Relaxed structures from a DFT study of an ordered monolayer of the amine C6H7N (R-NH2 → RNH2*, R = phenyl) on bare Ru(0001)

They can include metastable forms, forms that only their symmetry keeps from distorting, and reference structures, such as a clean host or a free molecule. Many lattices were held, and may come from another functional. Learned potentials proposed many of the starting structures, and made any amorphous part.

A slab (12 C, 14 H, 2 N and 28 Ru atoms), relaxed in rev-vdW-DF2 with the first 14 atoms held:
56
Lattice="-9.4395 2.3357 0 0 -4.6713 0 0 0 30" pbc="T T F"
Ru -5.394 -3.114 1
Ru -2.697 -3.114 1
Ru 0 -3.114 1
Ru -6.742 -0.779 1
Ru -4.045 -0.779 1
Ru -1.349 -0.779 1
Ru -8.091 1.557 1
Ru -1.349 -3.893 3.126
Ru -8.091 -1.557 3.126
Ru -5.394 -1.557 3.126
Ru -2.697 -1.557 3.126
Ru 0 -1.557 3.126
Ru -6.742 0.779 3.126
Ru -4.045 0.779 3.126
Ru -8.088 1.552 5.247
Ru -5.387 -3.119 5.262
Ru -2.697 -3.113 5.275
Ru -0.001 -3.115 5.271
Ru -6.736 -0.781 5.267
Ru -4.037 -0.781 5.275
Ru -1.351 -0.787 5.264
Ru -8.103 -1.561 7.308
Ru -2.705 -1.558 7.33
Ru -9.411 0.779 7.325
Ru -6.772 0.779 7.311
Ru -4.051 0.776 7.324
Ru -1.333 -3.918 7.411
Ru -5.38 -1.556 7.42
H -6.705 -2.156 9.419
N -1.375 -3.757 9.669
N -5.958 -1.465 9.655
H -6.42 -0.545 9.688
H -2.393 -3.697 9.77
H -1.002 -2.802 9.75
H -4.316 -3.486 10.114
H -8.387 -1.201 10.709
C -0.805 0.059 10.656
H -2.578 -1.162 10.847
C -5.353 -1.787 10.91
C -4.512 -2.897 11.022
C -8.952 -2.036 11.13
C -1.566 -0.972 11.22
C -5.667 -1.038 12.05
H -6.348 -0.187 11.963
C -8.434 1.866 12.172
C -3.988 -3.246 12.267
C -1.041 -1.732 12.268
H -3.334 0.556 12.352
H -7.437 -2.59 12.556
H -1.641 -2.527 12.71
C -9.196 0.852 12.75
C -5.145 -1.395 13.293
C -4.301 -2.5 13.406
H -8.789 0.251 13.566
H -5.401 -0.801 14.175
H -3.884 -2.779 14.377

A slab (12 C, 14 H, 2 N and 28 Ru atoms), relaxed in rev-vdW-DF2 with the first 14 atoms held:
56
Lattice="-5.394 -4.6713 0 1.3485 -7.007 0 0 0 30" pbc="T T F"
Ru -4.045 -10.121 1
Ru -2.697 -7.786 1
Ru 0 -7.786 1
Ru -4.045 -5.45 1
Ru -1.348 -5.45 1
Ru -2.697 -3.114 1
Ru 0 -3.114 1
Ru -4.045 -8.564 3.126
Ru -1.348 -8.564 3.126
Ru -2.697 -6.228 3.126
Ru 0 -6.228 3.126
Ru -4.045 -3.893 3.126
Ru -1.348 -3.893 3.126
Ru 0 -1.557 3.126
Ru -4.04 -10.12 5.269
Ru -2.697 -7.791 5.271
Ru 0.001 -7.788 5.278
Ru -4.043 -5.453 5.259
Ru -1.347 -5.45 5.262
Ru -2.698 -3.114 5.271
Ru 0.009 -3.119 5.272
Ru -1.322 -8.557 7.341
Ru -0.02 -6.252 7.33
Ru -2.676 -6.21 7.329
Ru -4.035 -3.923 7.342
Ru -1.377 -3.885 7.334
Ru -0.011 -1.532 7.324
Ru -4.028 -8.566 7.411
N -4.191 -8.313 9.611
H -3.984 -7.312 9.728
H 0.164 -3.755 9.712
H -4.02 -10.985 9.79
H -2.197 -3.595 10.092
H -1.761 -5.199 10.305
N -1.512 -4.23 10.516
C -3.648 -10.461 10.681
C -3.6 -9.066 10.69
H -1.205 -1.817 11.537
C -3.122 -8.39 11.819
H -3.111 -7.295 11.83
H -4.614 -5.258 11.795
C -4.584 -4.166 11.81
C -1.176 -3.952 11.851
C -1.013 -2.619 12.258
H -1.043 -6.026 12.453
C -0.942 -4.983 12.773
C -2.733 -9.106 12.949
C -2.795 -10.502 12.951
C -0.657 -2.326 13.572
H -2.381 -8.571 13.834
H -3.819 -4.057 13.831
H -0.548 -1.281 13.878
C -0.58 -4.681 14.084
C -0.442 -3.352 14.496
H -0.403 -5.494 14.792
H -0.162 -3.12 15.525

A slab (12 C, 14 H, 2 N and 28 Ru atoms), relaxed in rev-vdW-DF2 with the first 14 atoms held:
56
Lattice="-9.4395 2.3357 0 0 -4.6713 0 0 0 30" pbc="T T F"
Ru -5.394 -3.114 1
Ru -2.697 -3.114 1
Ru 0 -3.114 1
Ru -6.742 -0.779 1
Ru -4.045 -0.779 1
Ru -1.349 -0.779 1
Ru -8.091 1.557 1
Ru -1.349 -3.893 3.126
Ru -8.091 -1.557 3.126
Ru -5.394 -1.557 3.126
Ru -2.697 -1.557 3.126
Ru 0 -1.557 3.126
Ru -6.742 0.779 3.126
Ru -4.045 0.779 3.126
Ru -5.386 -3.116 5.259
Ru -2.694 -3.121 5.263
Ru -0.002 -3.114 5.263
Ru -6.74 -0.785 5.264
Ru -4.043 -0.778 5.274
Ru -1.346 -0.778 5.279
Ru -8.092 1.554 5.265
Ru -1.316 -3.892 7.333
Ru -8.086 -1.562 7.341
Ru -5.42 -1.56 7.334
Ru -9.413 0.777 7.335
Ru -6.737 0.776 7.335
Ru -4.078 0.779 7.328
Ru -2.697 -1.575 7.401
N -2.782 -1.445 9.613
H -3.703 -1.016 9.771
H -2.079 -0.717 9.807
H -7.149 0.498 10.049
H -0.423 -2.447 10.345
C -2.583 -2.555 10.5
H -4.692 -2.898 10.842
C -1.278 -2.947 10.811
N -7.721 0.719 10.867
H -7.993 1.699 10.907
C -3.672 -3.185 11.112
H -6.053 -1.307 11.133
C -1.066 -3.925 11.785
H -0.041 -4.177 12.06
C -6.524 -1.007 12.076
C -7.42 0.078 12.059
C -3.446 0.515 12.093
C -2.144 0.146 12.439
H -4.298 0.046 12.589
H -1.974 -0.61 13.21
H -5.5 -2.484 13.263
C -6.213 -1.657 13.27
C -8.033 0.455 13.27
H -8.74 1.287 13.283
C -6.797 -1.253 14.473
C -7.717 -0.201 14.457
H -6.551 -1.765 15.405
H -8.193 0.124 15.386

A slab (12 C, 14 H, 2 N and 32 Ru atoms), relaxed in rev-vdW-DF2 with the first 16 atoms held:
60
Lattice="-10.788 0 0 0 -4.6713 0 0 0 30" pbc="T T F"
Ru -8.091 -3.114 1
Ru -5.394 -3.114 1
Ru -2.697 -3.114 1
Ru 0 -3.114 1
Ru -9.44 -0.779 1
Ru -6.742 -0.779 1
Ru -4.045 -0.779 1
Ru -1.348 -0.779 1
Ru -9.44 -3.893 3.126
Ru -6.742 -3.893 3.126
Ru -4.045 -3.893 3.126
Ru -1.348 -3.893 3.126
Ru -8.091 -1.557 3.126
Ru -5.394 -1.557 3.126
Ru -2.697 -1.557 3.126
Ru 0 -1.557 3.126
Ru -8.093 -3.12 5.262
Ru -5.392 -3.122 5.253
Ru -2.694 -3.124 5.257
Ru -0.003 -3.12 5.267
Ru -9.443 -0.789 5.257
Ru -6.745 -0.786 5.254
Ru -4.043 -0.784 5.262
Ru -1.346 -0.784 5.267
Ru -6.717 -3.897 7.319
Ru -4.07 -3.9 7.316
Ru -1.339 -3.897 7.321
Ru -8.067 -1.564 7.316
Ru -5.42 -1.561 7.319
Ru -0.01 -1.561 7.321
Ru -9.433 -3.915 7.403
Ru -2.704 -1.58 7.402
N -9.362 -3.703 9.665
H -8.657 -2.952 9.712
N -2.778 -1.371 9.666
H -3.474 -0.612 9.715
H -10.284 -3.28 9.821
H -1.85 -0.96 9.825
H -5.149 -2.547 10.027
H -7.004 -0.227 10.037
C -3.073 -2.403 10.607
C -9.081 -0.065 10.608
C -4.376 -2.903 10.718
C -7.782 -0.575 10.726
H -1.063 -2.493 11.375
H -0.308 -0.138 11.365
C -2.077 -2.891 11.458
C -10.085 -0.542 11.455
C -4.676 -3.844 11.707
C -7.494 -1.513 11.721
H -5.7 -4.206 11.807
H -6.473 -1.882 11.826
C -2.384 -3.831 12.444
C -9.789 -1.481 12.446
C -3.688 -4.311 12.577
C -8.489 -1.969 12.588
H -1.602 -4.18 13.124
H -10.577 -1.821 13.124
H -3.934 -0.371 13.35
H -8.253 -2.7 13.365

A slab (12 C, 14 H, 2 N and 32 Ru atoms), relaxed in rev-vdW-DF2 with the first 16 atoms held:
60
Lattice="-6.7425 -2.3357 0 1.3485 -7.007 0 0 0 30" pbc="T T F"
Ru -5.394 -7.786 1
Ru -2.697 -7.786 1
Ru -4.045 -5.45 1
Ru -1.349 -5.45 1
Ru -5.394 -3.114 1
Ru -2.697 -3.114 1
Ru 0 -3.114 1
Ru -1.349 -0.779 1
Ru -4.045 -8.564 3.126
Ru -5.394 -6.228 3.126
Ru -2.697 -6.228 3.126
Ru 0 -6.228 3.126
Ru -4.046 -3.893 3.126
Ru -1.349 -3.893 3.126
Ru -2.697 -1.557 3.126
Ru 0 -1.557 3.126
Ru -5.398 -7.785 5.253
Ru -2.696 -7.779 5.274
Ru -1.352 -5.45 5.272
Ru -4.051 -5.448 5.255
Ru -5.398 -3.114 5.272
Ru -2.703 -3.113 5.253
Ru 0.001 -3.109 5.275
Ru -1.353 -0.777 5.255
Ru -4.042 -8.564 7.32
Ru -5.409 -6.25 7.328
Ru 0.018 -6.199 7.322
Ru -4.027 -3.863 7.322
Ru -1.346 -3.893 7.32
Ru -2.711 -1.578 7.328
Ru -2.711 -6.211 7.408
Ru -0.014 -1.54 7.407
H -2.151 -7.206 9.738
N -2.48 -6.23 9.667
H -6.207 -4.881 9.736
N 0.213 -1.568 9.666
H -4.906 -7.344 9.825
H -1.653 -5.63 9.784
H -5.699 -3.308 9.785
H -2.217 -2.673 9.823
C -4.698 -6.634 10.638
C -2.007 -1.963 10.636
C -3.475 -5.953 10.66
C -0.782 -1.287 10.658
C -5.648 -6.389 11.633
H 0.141 -4.586 11.597
H -3.911 -2.246 11.595
C -2.956 -1.715 11.63
H -4.956 -9.189 11.705
C -3.219 -5.032 11.68
H -2.26 -4.508 11.707
C -0.522 -0.367 11.678
C -1.35 -7.807 12.653
C -0.127 -7.132 12.67
C -5.393 -5.473 12.656
C -4.172 -4.794 12.673
H -2.1 -7.611 13.423
H -6.145 -5.28 13.425
H 0.094 -6.414 13.464
H -3.953 -4.076 13.467

A slab (12 C, 14 H, 2 N and 32 Ru atoms), relaxed in rev-vdW-DF2 with the first 16 atoms held:
60
Lattice="0 9.3427 0 -5.394 0 0 0 0 30" pbc="T T F"
Ru -2.697 1.557 1
Ru 0 1.557 1
Ru -4.045 3.893 1
Ru -1.349 3.893 1
Ru -2.697 6.228 1
Ru 0 6.228 1
Ru -4.045 8.564 1
Ru -1.349 8.564 1
Ru -4.045 0.779 3.126
Ru -1.349 0.779 3.126
Ru -2.697 3.114 3.126
Ru 0 3.114 3.126
Ru -4.045 5.45 3.126
Ru -1.349 5.45 3.126
Ru -2.697 7.786 3.126
Ru 0 7.786 3.126
Ru -5.391 1.553 5.252
Ru -2.697 1.55 5.256
Ru -4.045 3.892 5.264
Ru -1.348 3.892 5.262
Ru -5.391 6.225 5.252
Ru -2.696 6.222 5.256
Ru -4.045 8.564 5.264
Ru -1.348 8.563 5.262
Ru -4.076 0.777 7.32
Ru -1.317 0.778 7.323
Ru -5.385 3.103 7.316
Ru -4.076 5.449 7.319
Ru -1.317 5.45 7.322
Ru -5.386 7.774 7.315
Ru -2.701 3.119 7.401
Ru -2.701 7.789 7.403
H -2.001 2.179 9.71
N -2.728 2.909 9.659
H -2.034 6.836 9.721
N -2.746 7.58 9.662
H -3.631 2.439 9.806
H -0.561 4.462 9.834
H -3.659 7.128 9.806
H -0.575 9.13 9.814
C -2.496 3.926 10.64
C -1.297 4.648 10.628
C -2.501 8.597 10.64
C -1.301 9.317 10.617
C -1.048 0.936 11.598
H -0.113 1.5 11.556
C -3.442 4.179 11.637
C -1.055 5.608 11.613
H -0.119 6.172 11.583
C -3.436 8.852 11.648
H -4.374 3.608 11.654
H -4.368 8.282 11.676
C -3.175 0.47 12.628
C -1.977 1.189 12.609
C -3.192 5.138 12.621
C -1.994 5.858 12.616
H -3.913 0.65 13.413
H -1.778 1.952 13.366
H -3.94 5.319 13.397
H -1.804 6.619 13.376

A slab (6 C, 7 H, 1 N and 20 Ru atoms), relaxed in rev-vdW-DF2 with the first 10 atoms held:
34
Lattice="-6.7425 -2.3357 0 0 -4.6713 0 0 0 30" pbc="T T F"
Ru -4.045 -5.45 1
Ru -5.394 -3.114 1
Ru -2.697 -3.114 1
Ru 0 -3.114 1
Ru -1.349 -0.779 1
Ru -5.394 -6.228 3.126
Ru -4.045 -3.893 3.126
Ru -1.349 -3.893 3.126
Ru -2.697 -1.557 3.126
Ru 0 -1.557 3.126
Ru -6.741 -5.455 5.263
Ru -4.049 -5.454 5.264
Ru -5.394 -3.113 5.271
Ru -2.691 -3.117 5.261
Ru -1.344 -0.777 5.275
Ru -5.358 -6.226 7.327
Ru -4.021 -3.894 7.331
Ru -1.374 -3.891 7.326
Ru -2.719 -1.554 7.337
Ru 0 -1.572 7.403
N -6.624 -3.732 9.647
H -5.605 -3.704 9.774
H -0.234 -0.436 9.764
H -2.498 -1.599 10.097
C -0.507 -2.292 10.57
C -1.899 -2.279 10.715
H -5.384 -5.5 11.225
C -6.473 -5.495 11.348
C -2.505 -3.119 11.648
H -3.594 -3.1 11.759
C -0.347 -3.998 12.282
C -1.735 -3.979 12.437
H -6.481 -2.335 12.892
H -2.213 -4.638 13.164

A slab (6 C, 7 H, 1 N and 20 Ru atoms), relaxed in rev-vdW-DF2 with the first 10 atoms held:
34
Lattice="-6.7425 -2.3357 0 0 -4.6713 0 0 0 30" pbc="T T F"
Ru -4.045 -5.45 1
Ru -5.394 -3.114 1
Ru -2.697 -3.114 1
Ru 0 -3.114 1
Ru -1.349 -0.779 1
Ru -5.394 -6.228 3.126
Ru -4.045 -3.893 3.126
Ru -1.349 -3.893 3.126
Ru -2.697 -1.557 3.126
Ru 0 -1.557 3.126
Ru -4.041 -5.448 5.272
Ru -5.387 -3.117 5.264
Ru -2.695 -3.12 5.261
Ru -0.003 -3.117 5.264
Ru -1.348 -0.777 5.272
Ru -5.415 -6.229 7.336
Ru -6.715 -3.892 7.335
Ru -4.076 -3.888 7.328
Ru -1.313 -3.888 7.327
Ru -2.694 -1.574 7.397
N -2.677 -1.379 9.624
H -1.84 -0.792 9.747
H -3.497 -5.446 9.765
C -2.677 -2.47 10.542
H -4.833 -2.581 10.626
H -0.523 -2.618 10.59
C -3.892 -2.98 11.019
C -1.464 -3.001 10.999
C -3.886 -3.978 11.997
C -1.471 -3.999 11.978
H -0.521 -4.4 12.343
H -4.836 -4.362 12.379
C -2.679 -4.482 12.491
H -2.679 -5.261 13.256

A slab (6 C, 7 H, 1 N and 20 Ru atoms), relaxed in rev-vdW-DF2 with the first 10 atoms held:
34
Lattice="-6.7425 -2.3357 0 0 -4.6713 0 0 0 30" pbc="T T F"
Ru -4.045 -5.45 1
Ru -5.394 -3.114 1
Ru -2.697 -3.114 1
Ru 0 -3.114 1
Ru -1.349 -0.779 1
Ru -5.394 -6.228 3.126
Ru -4.045 -3.893 3.126
Ru -1.349 -3.893 3.126
Ru -2.697 -1.557 3.126
Ru 0 -1.557 3.126
Ru -6.741 -5.454 5.264
Ru -4.05 -5.453 5.264
Ru -5.394 -3.112 5.27
Ru -2.69 -3.118 5.26
Ru -1.343 -0.776 5.275
Ru -5.358 -6.227 7.328
Ru -4.021 -3.894 7.329
Ru -1.374 -3.89 7.327
Ru -2.718 -1.555 7.338
Ru -6.741 -3.905 7.405
N -6.598 -3.747 9.647
H -5.579 -3.813 9.766
H -0.124 -0.425 9.774
H -2.489 -1.45 10.057
C -0.551 -2.264 10.561
C -1.942 -2.17 10.678
H -5.494 -5.573 11.257
C -6.585 -5.512 11.351
C -2.614 -2.983 11.589
H -3.702 -2.906 11.672
C -0.524 -3.987 12.264
C -1.912 -3.893 12.385
H -6.711 -2.362 12.88
H -2.441 -4.532 13.094
